Relaxed structures from a DFT study of Gd on Ta's site in Ta2O5 (C2/c)

They can include metastable forms and reference structures, such as a clean host or a free molecule. Learned potentials proposed many of the starting structures, and made any amorphous part.

A periodic cell (GdO50Ta19, charge -1, net moment 1 μB), relaxed in DD-RSH-CAM:
70
Lattice="6.4114 -7.3006 0.0282 -7.7548 -2.4335 5.341 -5.068 -7.3006 -5.3974" pbc="T T T"
Ta -0.852 -13.405 -4.128
O -5.732 -7.016 -4.058
Ta -3.613 -10.901 -3.991
Gd -3.742 -6.241 -3.892
O -1.761 -10.063 -3.395
O -1.862 -14.927 -3.325
O 2.029 -11.726 -2.776
O -4.231 -9.394 -2.838
O -0.804 -12.402 -2.568
O -7.206 -9.968 -2.599
O -0.831 -7.545 -2.607
O -3.269 -11.739 -2.066
O 3.158 -9.363 -1.982
O -3.265 -6.995 -1.795
Ta -7.846 -8.508 -1.479
Ta -4.237 -13.268 -1.378
O -6.052 -12.745 -1.358
Ta -1.393 -10.927 -1.449
Ta -1.455 -6.074 -1.416
O 0.338 -10.213 -1.265
O -6.074 -7.851 -1.328
Ta 2.105 -6.075 -1.26
O 0.335 -5.426 -1.315
Ta 2.128 -10.906 -1.223
Ta -4.289 -8.539 -1.211
O -8.812 -11.885 -0.769
O -2.567 -14.299 -0.678
O -2.443 -9.404 -0.665
O 3.917 -6.956 -0.678
O -2.454 -4.521 -0.657
O -4.997 -14.887 -0.482
O 1.457 -2.714 -0.172
O -4.921 -10.03 -0.119
O 1.479 -7.577 -0.131
O -4.925 -5.119 -0.131
O -7.837 -14.38 0.086
O -1.485 -11.925 0.063
O -7.841 -9.471 0.062
O -1.476 -2.193 0.082
O -1.428 -7.038 0.151
O -10.22 -10.243 0.489
O -3.965 -12.522 0.649
O -3.957 -7.66 0.706
O 2.391 -5.166 0.651
O -3.937 -2.734 0.718
Ta -8.52 -10.962 1.192
Ta -2.108 -8.531 1.238
Ta -8.56 -6.087 1.246
O -6.719 -11.628 1.293
O -6.754 -6.726 1.294
Ta -2.131 -3.661 1.252
Ta -4.958 -10.987 1.446
O -0.333 -9.19 1.383
Ta 1.438 -8.502 1.444
Ta -4.97 -6.095 1.405
O -0.329 -4.259 1.379
O -3.122 -10.058 2.013
O -3.092 -5.211 1.989
O -9.442 -7.562 2.082
O -5.635 -9.478 2.534
O 0.814 -6.923 2.469
O -5.574 -4.629 2.524
O -8.525 -5.052 2.743
O -2.127 -7.578 2.795
O -4.614 -6.978 3.341
O -4.64 -2.082 3.331
Ta -2.774 -10.907 3.947
Ta -2.778 -6.119 3.931
O -0.975 -10.275 4.061
Ta -5.604 -3.639 4.076
